Relaxed crystal structures

Cu2In2SiS6 (Cc), relaxed in HSE06:
{"group": "Cc", "cell": {"a": 12.012, "b": 6.877, "c": 12.045, "beta": 110.28}, "sites": [["Cu", "4a", 0, 0.1114, 0], ["Cu", "4a", 0.201, 0.2783, 0.6542], ["In", "4a", 0.0145, 0.3899, 0.3049], ["In", "4a", 0.342, 0.0696, 0.9998], ["Si", "4a", 0.2669, 0.2362, 0.2411], ["S", "4a", 0.0169, 0.2361, 0.4937], ["S", "4a", 0.1926, 0.2548, 0.0552], ["S", "4a", 0.1997, 0.0167, 0.7935], ["S", "4a", 0.2126, 0.4915, 0.3057], ["S", "4a", 0.3849, 0.2441, 0.6106], ["S", "4a", 0.4534, 0.2441, 0.3055]]}

CuInSi2As4 (I-4), relaxed in HSE06:
{"group": "I-4", "cell": {"a": 5.703, "c": 10.987}, "sites": [["Cu", "2a", 0, 0, 0], ["In", "2c", 0, 0.5, 0.25], ["Si", "2b", 0, 0, 0.5], ["Si", "2d", 0, 0.5, 0.75], ["As", "8g", 0.2722, 0.2321, 0.1157]]}

CuInSi4As4 (P2/c), relaxed in HSE06:
{"group": "P2/c", "cell": {"a": 5.554, "b": 5.535, "c": 14.601, "beta": 101.28}, "sites": [["Cu", "2e", 0, 0.1223, 0.25], ["In", "2f", 0.5, 0.6272, 0.25], ["As", "4g", 0.1774, 0.8952, 0.1418], ["As", "4g", 0.7152, 0.3566, 0.1437], ["Si", "4g", 0.3991, 0.1266, 0.0456], ["Si", "4g", 0.8969, 0.6231, 0.0459]]}

CuInSi2As4 (P-42m), relaxed in HSE06:
{"group": "P-42m", "cell": {"a": 5.55, "c": 5.82}, "sites": [["Cu", "1a", 0, 0, 0], ["In", "1d", 0.5, 0.5, 0], ["Si", "2f", 0.5, 0, 0.5], ["As", "4n", 0.232, 0.232, 0.2618]]}

CuInSi4As4 (P1), relaxed in HSE06:
{"group": "P1", "cell": {"a": 6.787, "b": 6.89, "c": 5.625, "alpha": 65.89, "beta": 65.55, "gamma": 80.94}, "sites": [["Cu", "1a", 0, 0, 0], ["In", "1a", 0.58, 0.7872, 0.8191], ["Si", "1a", 0.1907, 0.5824, 0.6168], ["Si", "1a", 0.7915, 0.3939, 0.3958], ["Si", "1a", 0.3908, 0.2001, 0.2087], ["Si", "1a", 0.4876, 0.4701, 0.7508], ["As", "1a", 0.2658, 0.8997, 0.2047], ["As", "1a", 0.9155, 0.6908, 0.9648], ["As", "1a", 0.0862, 0.2927, 0.5555], ["As", "1a", 0.6981, 0.1091, 0.329]]}

CuInSnS4 (Imma), relaxed in HSE06:
{"group": "Imma", "cell": {"a": 7.465, "b": 7.452, "c": 10.529}, "sites": [["Cu", "4e", 0, 0.25, 0.3849], ["In", "4a", 0, 0, 0], ["Sn", "4d", 0.25, 0.25, 0.75], ["S", "8h", 0, 0.9904, 0.2501], ["S", "8i", 0.2419, 0.25, 0.9912]]}

Cu2In3Si6As9 (P1), relaxed in HSE06:
{"group": "P1", "cell": {"a": 6.941, "b": 6.927, "c": 10.61, "alpha": 70.87, "beta": 70.47, "gamma": 80.17}, "sites": [["Cu", "1a", 0, 0, 0], ["Cu", "1a", 0.5066, 0.4921, 0.4922], ["In", "1a", 0.4961, 0.6826, 0.1098], ["In", "1a", 0.497, 0.9112, 0.6819], ["In", "1a", 0.0164, 0.5988, 0.7846], ["Si", "1a", 0.5052, 0.2882, 0.9051], ["Si", "1a", 0.1326, 0.1065, 0.3732], ["Si", "1a", -0.0069, 0.2016, 0.5895], ["Si", "1a", 0.0167, 0.3738, 0.2003], ["Si", "1a", 0.508, 0.095, 0.2931], ["Si", "1a", 0.0009, 0.7904, 0.388], ["As", "1a", 0.6505, 0.3885, 0.2843], ["As", "1a", 0.0974, 0.7113, 0.1725], ["As", "1a", 0.6359, 0.0326, 0.0727], ["As", "1a", 0.1019, 0.9596, 0.7703], ["As", "1a", 0.6363, 0.8121, 0.4491], ["As", "1a", 0.6274, 0.247, 0.6746], ["As", "1a", 0.1423, 0.3035, 0.9791], ["As", "1a", 0.14, 0.5145, 0.5444], ["As", "1a", 0.6174, 0.6054, 0.8702]]}
